Relaxed structures from a DFT study of MoO2NBr adsorbed on Mo/N-terminated β-Mo2N(001)

They can include metastable forms and reference structures, such as a clean host or a free molecule. Learned potentials proposed many of the starting structures, and made any amorphous part.

A slab (BrMo73N37O2), relaxed in rev-vdW-DF2 with the first 72 atoms held:
113
Lattice="12.0037 0 0 -3.0009 9.0027 0 0 0 27.5" pbc="T T F"
Mo 1.511 1.5 6
Mo 7.512 1.5 6
Mo -1.49 4.501 6
Mo 4.511 4.501 6
Mo 1.51 7.502 6
Mo 7.512 7.502 6
N 0.01 0 6.094
N 6.012 0 6.094
N 3.011 3.001 6.094
N 9.013 3.001 6.094
N 0.01 6.002 6.094
N 6.012 6.002 6.094
Mo 4.511 1.5 6.189
Mo 10.513 1.5 6.189
Mo 1.511 4.501 6.189
Mo 7.512 4.501 6.189
Mo -1.49 7.502 6.189
Mo 4.511 7.502 6.189
Mo 3.011 0 7.997
Mo 9.013 0 7.997
Mo 0.01 3.001 7.997
Mo 6.012 3.001 7.997
Mo 3.011 6.002 7.997
Mo 9.013 6.002 7.997
N 1.511 1.5 8.091
N 7.512 1.5 8.091
N -1.49 4.501 8.091
N 4.511 4.501 8.091
N 1.51 7.502 8.091
N 7.512 7.502 8.091
Mo 0.01 0 8.185
Mo 6.012 0 8.185
Mo 3.011 3.001 8.185
Mo 9.013 3.001 8.185
Mo 0.01 6.002 8.185
Mo 6.012 6.002 8.185
Mo 4.511 1.5 9.993
Mo 10.513 1.5 9.993
Mo 1.511 4.501 9.993
Mo 7.512 4.501 9.993
Mo -1.49 7.502 9.993
Mo 4.511 7.502 9.993
N 3.011 0 10.088
N 9.013 0 10.088
N 0.01 3.001 10.088
N 6.012 3.001 10.088
N 3.011 6.002 10.088
N 9.013 6.002 10.088
Mo 1.511 1.5 10.182
Mo 7.512 1.5 10.182
Mo -1.49 4.501 10.182
Mo 4.511 4.501 10.182
Mo 1.51 7.502 10.182
Mo 7.512 7.502 10.182
Mo 0.01 0 11.99
Mo 6.012 0 11.99
Mo 3.011 3.001 11.99
Mo 9.013 3.001 11.99
Mo 0.01 6.002 11.99
Mo 6.012 6.002 11.99
N 4.511 1.5 12.084
N 10.513 1.5 12.084
N 1.511 4.501 12.084
N 7.512 4.501 12.084
N -1.49 7.502 12.084
N 4.511 7.502 12.084
Mo 3.011 0 12.178
Mo 9.013 0 12.178
Mo 0.01 3.001 12.178
Mo 6.012 3.001 12.178
Mo 3.011 6.002 12.178
Mo 9.013 6.002 12.178
N 5.991 0.004 14.038
N 3.002 2.997 14.042
N 9.016 2.993 14.043
N 0.014 6.006 14.046
N 6.005 6.005 14.043
N -2.972 8.996 14.04
Mo 7.527 1.495 14.077
Mo 4.508 4.514 14.068
Mo 10.502 4.494 14.085
Mo 7.505 7.493 14.085
Mo 1.516 1.493 14.163
Mo 4.467 1.465 14.246
Mo 1.496 7.508 14.165
Mo 10.503 1.491 14.263
Mo 1.513 4.51 14.257
Mo 7.519 4.507 14.266
Mo -1.458 7.527 14.258
Mo 4.529 7.511 14.26
Mo 6.018 9.002 15.946
Mo 0.011 0.037 16.032
Mo 3.021 0.014 15.967
Mo 0.024 3.016 15.953
Mo 2.965 2.997 16.038
Mo 0.052 6.013 16.045
Mo 3.002 6.005 15.956
Mo 9.016 5.993 16.024
Mo 3.017 8.963 16.028
Mo 6.024 3.024 16.122
N 7.527 1.431 16.197
Mo 8.943 3.077 16.235
N -1.437 4.492 16.177
N 4.435 4.532 16.181
Mo 6.103 5.943 16.234
N 7.525 7.542 16.183
N 1.511 1.494 16.352
N 1.503 7.522 16.356
Mo 7.361 4.35 18.044
N 6.079 3.082 18.052
O 8.932 3.164 18.127
O 6.185 5.932 18.124
Br 9.354 6.323 18.587

A slab (BrMo73N37O2), relaxed in rev-vdW-DF2 with the first 72 atoms held:
113
Lattice="12.0037 0 0 -3.0009 9.0027 0 0 0 27.5" pbc="T T F"
Mo 1.511 1.5 6
Mo 7.512 1.5 6
Mo -1.49 4.501 6
Mo 4.511 4.501 6
Mo 1.51 7.502 6
Mo 7.512 7.502 6
N 0.01 0 6.094
N 6.012 0 6.094
N 3.011 3.001 6.094
N 9.013 3.001 6.094
N 0.01 6.002 6.094
N 6.012 6.002 6.094
Mo 4.511 1.5 6.189
Mo 10.513 1.5 6.189
Mo 1.511 4.501 6.189
Mo 7.512 4.501 6.189
Mo -1.49 7.502 6.189
Mo 4.511 7.502 6.189
Mo 3.011 0 7.997
Mo 9.013 0 7.997
Mo 0.01 3.001 7.997
Mo 6.012 3.001 7.997
Mo 3.011 6.002 7.997
Mo 9.013 6.002 7.997
N 1.511 1.5 8.091
N 7.512 1.5 8.091
N -1.49 4.501 8.091
N 4.511 4.501 8.091
N 1.51 7.502 8.091
N 7.512 7.502 8.091
Mo 0.01 0 8.185
Mo 6.012 0 8.185
Mo 3.011 3.001 8.185
Mo 9.013 3.001 8.185
Mo 0.01 6.002 8.185
Mo 6.012 6.002 8.185
Mo 4.511 1.5 9.993
Mo 10.513 1.5 9.993
Mo 1.511 4.501 9.993
Mo 7.512 4.501 9.993
Mo -1.49 7.502 9.993
Mo 4.511 7.502 9.993
N 3.011 0 10.088
N 9.013 0 10.088
N 0.01 3.001 10.088
N 6.012 3.001 10.088
N 3.011 6.002 10.088
N 9.013 6.002 10.088
Mo 1.511 1.5 10.182
Mo 7.512 1.5 10.182
Mo -1.49 4.501 10.182
Mo 4.511 4.501 10.182
Mo 1.51 7.502 10.182
Mo 7.512 7.502 10.182
Mo 0.01 0 11.99
Mo 6.012 0 11.99
Mo 3.011 3.001 11.99
Mo 9.013 3.001 11.99
Mo 0.01 6.002 11.99
Mo 6.012 6.002 11.99
N 4.511 1.5 12.084
N 10.513 1.5 12.084
N 1.511 4.501 12.084
N 7.512 4.501 12.084
N -1.49 7.502 12.084
N 4.511 7.502 12.084
Mo 3.011 0 12.178
Mo 9.013 0 12.178
Mo 0.01 3.001 12.178
Mo 6.012 3.001 12.178
Mo 3.011 6.002 12.178
Mo 9.013 6.002 12.178
N 3.015 3.002 14.047
N 0.009 6.004 14.048
N 6.008 6.013 14.021
N 6.003 0.007 14.063
N 9.018 2.992 14.062
Mo -1.491 4.494 14.095
Mo 4.52 4.508 14.098
N -2.979 8.997 14.061
Mo 1.538 1.479 14.158
Mo 7.539 1.514 14.173
Mo -1.449 7.536 14.244
Mo 1.505 7.507 14.164
Mo 7.501 7.481 14.156
Mo 4.49 1.489 14.264
Mo 10.494 1.488 14.266
Mo 1.507 4.505 14.253
Mo 7.496 4.524 14.251
Mo 4.528 7.525 14.272
Mo 0.005 0.009 16.05
Mo 9.03 0.019 15.992
Mo 0.033 2.979 15.959
Mo 2.928 2.995 16.041
Mo 0.055 6.037 16.043
Mo 2.985 5.993 15.954
Mo 0.014 8.992 15.976
Mo 3.021 8.985 16.049
Mo 5.99 3.006 16.056
Mo 8.911 3.106 16.124
Mo 8.979 5.892 16.062
Mo 6.022 6.023 16.133
N -1.361 4.473 16.176
N 4.43 4.513 16.192
N 7.536 1.463 16.31
N 7.539 7.511 16.293
N 1.516 1.457 16.354
N 1.526 7.532 16.361
N 8.523 4.578 17.615
O 5.903 2.954 18.069
O 5.992 6.005 18.183
Mo 6.903 4.454 18.439
Br 7.269 4.217 20.854

A slab (BrMo73N37O2), relaxed in rev-vdW-DF2 with the first 72 atoms held:
113
Lattice="12.0037 0 0 -3.0009 9.0027 0 0 0 27.5" pbc="T T F"
Mo 1.511 1.5 6
Mo 7.512 1.5 6
Mo -1.49 4.501 6
Mo 4.511 4.501 6
Mo 1.51 7.502 6
Mo 7.512 7.502 6
N 0.01 0 6.094
N 6.012 0 6.094
N 3.011 3.001 6.094
N 9.013 3.001 6.094
N 0.01 6.002 6.094
N 6.012 6.002 6.094
Mo 4.511 1.5 6.189
Mo 10.513 1.5 6.189
Mo 1.511 4.501 6.189
Mo 7.512 4.501 6.189
Mo -1.49 7.502 6.189
Mo 4.511 7.502 6.189
Mo 3.011 0 7.997
Mo 9.013 0 7.997
Mo 0.01 3.001 7.997
Mo 6.012 3.001 7.997
Mo 3.011 6.002 7.997
Mo 9.013 6.002 7.997
N 1.511 1.5 8.091
N 7.512 1.5 8.091
N -1.49 4.501 8.091
N 4.511 4.501 8.091
N 1.51 7.502 8.091
N 7.512 7.502 8.091
Mo 0.01 0 8.185
Mo 6.012 0 8.185
Mo 3.011 3.001 8.185
Mo 9.013 3.001 8.185
Mo 0.01 6.002 8.185
Mo 6.012 6.002 8.185
Mo 4.511 1.5 9.993
Mo 10.513 1.5 9.993
Mo 1.511 4.501 9.993
Mo 7.512 4.501 9.993
Mo -1.49 7.502 9.993
Mo 4.511 7.502 9.993
N 3.011 0 10.088
N 9.013 0 10.088
N 0.01 3.001 10.088
N 6.012 3.001 10.088
N 3.011 6.002 10.088
N 9.013 6.002 10.088
Mo 1.511 1.5 10.182
Mo 7.512 1.5 10.182
Mo -1.49 4.501 10.182
Mo 4.511 4.501 10.182
Mo 1.51 7.502 10.182
Mo 7.512 7.502 10.182
Mo 0.01 0 11.99
Mo 6.012 0 11.99
Mo 3.011 3.001 11.99
Mo 9.013 3.001 11.99
Mo 0.01 6.002 11.99
Mo 6.012 6.002 11.99
N 4.511 1.5 12.084
N 10.513 1.5 12.084
N 1.511 4.501 12.084
N 7.512 4.501 12.084
N -1.49 7.502 12.084
N 4.511 7.502 12.084
Mo 3.011 0 12.178
Mo 9.013 0 12.178
Mo 0.01 3.001 12.178
Mo 6.012 3.001 12.178
Mo 3.011 6.002 12.178
Mo 9.013 6.002 12.178
N 11.995 0.013 14.046
N 3.013 2.996 14.025
N 9.016 3.001 14.048
N 0.002 6.012 14.028
N 6.014 6.002 14.049
N 3.028 8.993 14.049
Mo 1.552 1.49 14.087
Mo -1.506 4.548 14.078
Mo 4.489 4.503 14.098
Mo 1.504 7.479 14.109
Mo 10.445 1.444 14.237
Mo 7.529 1.485 14.162
Mo 1.565 4.539 14.236
Mo 7.495 7.509 14.164
Mo 4.488 1.46 14.264
Mo 7.533 4.52 14.265
Mo -1.492 7.528 14.257
Mo 4.542 7.523 14.26
Mo 9.019 0.013 15.983
Mo 6.013 0.05 16.038
Mo 6.024 3.01 15.954
Mo 8.963 2.996 16.042
Mo 6.062 6.017 16.045
Mo 8.998 6.014 15.976
Mo 0.017 8.99 15.967
Mo 9.002 8.991 16.035
Mo 0.057 5.939 16.107
Mo 2.976 5.973 16.131
N 1.511 1.434 16.238
Mo 2.92 3.031 16.154
N 4.584 4.482 16.201
N 10.437 4.523 16.196
N 1.513 7.55 16.213
N 7.517 1.492 16.365
Mo 0.026 3.053 16.443
N 7.504 7.53 16.365
O 2.968 3.125 18.137
Mo 1.72 4.482 18.077
O 2.898 5.955 18.107
N 0.116 3.168 18.184
Br -0.241 6.289 18.67

A slab (BrMo73N37O2), relaxed in rev-vdW-DF2 with the first 72 atoms held:
113
Lattice="12.0037 0 0 -3.0009 9.0027 0 0 0 27.5" pbc="T T F"
Mo 1.511 1.5 6
Mo 7.512 1.5 6
Mo -1.49 4.501 6
Mo 4.511 4.501 6
Mo 1.51 7.502 6
Mo 7.512 7.502 6
N 0.01 0 6.094
N 6.012 0 6.094
N 3.011 3.001 6.094
N 9.013 3.001 6.094
N 0.01 6.002 6.094
N 6.012 6.002 6.094
Mo 4.511 1.5 6.189
Mo 10.513 1.5 6.189
Mo 1.511 4.501 6.189
Mo 7.512 4.501 6.189
Mo -1.49 7.502 6.189
Mo 4.511 7.502 6.189
Mo 3.011 0 7.997
Mo 9.013 0 7.997
Mo 0.01 3.001 7.997
Mo 6.012 3.001 7.997
Mo 3.011 6.002 7.997
Mo 9.013 6.002 7.997
N 1.511 1.5 8.091
N 7.512 1.5 8.091
N -1.49 4.501 8.091
N 4.511 4.501 8.091
N 1.51 7.502 8.091
N 7.512 7.502 8.091
Mo 0.01 0 8.185
Mo 6.012 0 8.185
Mo 3.011 3.001 8.185
Mo 9.013 3.001 8.185
Mo 0.01 6.002 8.185
Mo 6.012 6.002 8.185
Mo 4.511 1.5 9.993
Mo 10.513 1.5 9.993
Mo 1.511 4.501 9.993
Mo 7.512 4.501 9.993
Mo -1.49 7.502 9.993
Mo 4.511 7.502 9.993
N 3.011 0 10.088
N 9.013 0 10.088
N 0.01 3.001 10.088
N 6.012 3.001 10.088
N 3.011 6.002 10.088
N 9.013 6.002 10.088
Mo 1.511 1.5 10.182
Mo 7.512 1.5 10.182
Mo -1.49 4.501 10.182
Mo 4.511 4.501 10.182
Mo 1.51 7.502 10.182
Mo 7.512 7.502 10.182
Mo 0.01 0 11.99
Mo 6.012 0 11.99
Mo 3.011 3.001 11.99
Mo 9.013 3.001 11.99
Mo 0.01 6.002 11.99
Mo 6.012 6.002 11.99
N 4.511 1.5 12.084
N 10.513 1.5 12.084
N 1.511 4.501 12.084
N 7.512 4.501 12.084
N -1.49 7.502 12.084
N 4.511 7.502 12.084
Mo 3.011 0 12.178
Mo 9.013 0 12.178
Mo 0.01 3.001 12.178
Mo 6.012 3.001 12.178
Mo 3.011 6.002 12.178
Mo 9.013 6.002 12.178
N 5.985 0.004 14.036
N 3.006 2.998 14.047
Mo -1.496 4.508 14.041
N 0.022 6.004 14.042
N 5.998 6.015 14.032
N -2.967 8.988 14.041
Mo 7.512 1.496 14.051
N 9.017 2.996 14.078
Mo 4.521 4.514 14.108
Mo 7.502 7.493 14.102
Mo 1.517 1.49 14.161
Mo 4.471 1.471 14.245
Mo 1.496 7.507 14.169
Mo 10.483 1.502 14.256
Mo 1.523 4.513 14.255
Mo 7.518 4.492 14.256
Mo -1.457 7.527 14.25
Mo 4.516 7.519 14.256
Mo 9.007 0.013 15.947
Mo 0.025 3.015 15.935
Mo 0.002 0.036 16.029
Mo 3.007 0.018 15.968
Mo 2.971 2.995 16.04
Mo 0.056 6.02 16.041
Mo 3.003 6 15.965
Mo 9.009 5.964 16.035
Mo 3.005 8.956 16.026
Mo 6.056 3.023 16.069
N -1.435 4.495 16.136
N 7.509 1.451 16.172
N 4.44 4.526 16.212
Mo 6.106 5.941 16.176
N 7.514 7.551 16.194
N 1.505 1.498 16.353
Mo 9.004 3.035 16.444
N 1.5 7.521 16.358
O 6.035 3.106 18.066
Mo 7.295 4.435 18.061
O 6.169 5.961 18.144
N 8.91 3.167 18.188
Br 9.284 6.265 18.605
